Relaxed surfaces of Y4Pt9Al27 (C2/m)

Miller indices refer to the conventional cell with roughly a = 7.5 Å, b = 12.9 Å, c = 14.3 Å, beta = 90.1°. A slab's termination, or an adsorbate's site, needn't be the most stable one. Unless it was free, the lattice is the bulk crystal's, which may come from another functional.

A (001) slab (54 Al, 18 Pt and 8 Y atoms), relaxed in r2SCAN:
80
Lattice="7.4958 0 0 0 12.9615 0 0 0 29.5479" pbc="T T F"
Al 1.037 0 7.828
Al 3.282 1.295 7.847
Al 3.282 11.667 7.847
Al 1.158 2.308 9.142
Al 1.158 10.654 9.142
Al 5.092 0 9.317
Al 5.028 4.382 9.315
Al 5.028 8.58 9.315
Al 1.249 6.481 9.5
Pt 7.487 0 10.1
Pt 3.753 2.263 10.098
Pt 7.465 4.289 10.145
Pt 3.798 6.481 10.139
Pt 7.465 8.672 10.145
Pt 3.753 10.698 10.098
Al 2.51 0 10.32
Al 2.486 4.361 10.514
Al 6.269 6.481 10.481
Al 2.486 8.6 10.514
Al 6.231 2.17 10.562
Al 6.231 10.792 10.562
Y 1.267 2.115 12.318
Y 1.267 10.846 12.318
Al 6.497 0 12.38
Al 4.192 1.324 12.379
Y 4.994 4.346 12.401
Al 0.463 5.149 12.422
Al 2.773 6.481 12.408
Al 0.463 7.813 12.422
Y 4.994 8.616 12.401
Al 4.192 11.638 12.379
Al 6.25 2.157 14.037
Al 6.25 10.805 14.037
Al 2.487 4.322 14.068
Al 2.487 8.639 14.068
Al 2.515 0 14.213
Al 6.248 6.481 14.186
Pt 0.006 0 14.734
Pt 3.756 2.226 14.755
Pt 7.492 4.254 14.793
Pt 3.746 6.481 14.814
Pt 7.492 8.707 14.793
Pt 3.756 10.735 14.755
Al 1.238 6.481 15.335
Al 5 0 15.362
Al 1.265 2.159 15.48
Al 4.999 4.324 15.511
Al 4.999 8.637 15.511
Al 1.265 10.803 15.48
Al 0.979 0 17.14
Al 3.29 1.332 17.126
Y 6.254 2.135 17.147
Y 6.254 10.827 17.147
Al 3.29 11.63 17.126
Y 2.486 4.366 17.23
Al 7.056 5.157 17.169
Al 4.752 6.481 17.168
Al 7.056 7.804 17.169
Y 2.486 8.596 17.23
Al 1.267 2.119 19.034
Al 5.017 4.311 18.986
Al 5.017 8.651 18.986
Al 1.267 10.842 19.034
Al 4.979 0 19.066
Al 1.243 6.481 19.228
Pt 7.45 0 19.409
Pt 3.783 2.191 19.403
Pt 0 4.217 19.449
Pt 3.762 6.481 19.448
Pt 0 8.744 19.449
Pt 3.783 10.77 19.403
Al 2.504 0 20.048
Al 6.221 2.099 20.233
Al 6.156 6.481 20.231
Al 6.221 10.862 20.233
Al 2.595 4.173 20.406
Al 2.595 8.789 20.406
Al 0.471 5.186 21.701
Al 2.715 6.481 21.72
Al 0.471 7.776 21.701

A (001) slab (27 Al, 9 Pt and 4 Y atoms), relaxed in r2SCAN with the first 14 atoms held:
40
Lattice="7.4864 0 0 -3.7339 6.4888 0 0 0 28.0604" pbc="T T F"
Y 2.482 0.011 12.316
Y -1.228 2.157 12.316
Al 3.259 2.98 12.423
Al 0.957 4.311 12.423
Al 3.264 5.644 12.406
Al 4.991 0 14.069
Al -2.489 4.326 14.069
Al 1.251 2.163 14.183
Pt 0.001 0.002 14.774
Pt 3.804 2.132 14.774
Pt -0.05 4.361 14.774
Al 2.504 4.329 15.365
Al 2.497 0.004 15.479
Al -1.242 2.166 15.479
Al 0.525 0.908 7.791
Al 2.758 2.203 7.846
Al 0.534 3.489 7.846
Al 6.153 2.155 9.189
Al -1.201 6.408 9.189
Al 2.548 4.406 9.312
Pt 3.818 2.114 10.12
Pt -0.071 4.364 10.12
Pt 3.748 6.482 10.09
Al 1.26 2.179 10.34
Al 4.96 4.322 10.61
Al 1.272 6.455 10.61
Al 0.496 0.858 17.175
Al 2.79 2.184 17.158
Al 0.502 3.508 17.158
Y 4.978 4.339 17.186
Y 1.278 6.478 17.186
Al 2.494 0.018 19.163
Al -1.228 2.171 19.163
Al 2.497 4.317 19.186
Pt 3.798 2.167 19.429
Pt -0.016 4.373 19.429
Pt 3.73 6.45 19.43
Al 1.252 2.165 20.096
Al 4.992 0.009 20.29
Al -2.482 4.331 20.29
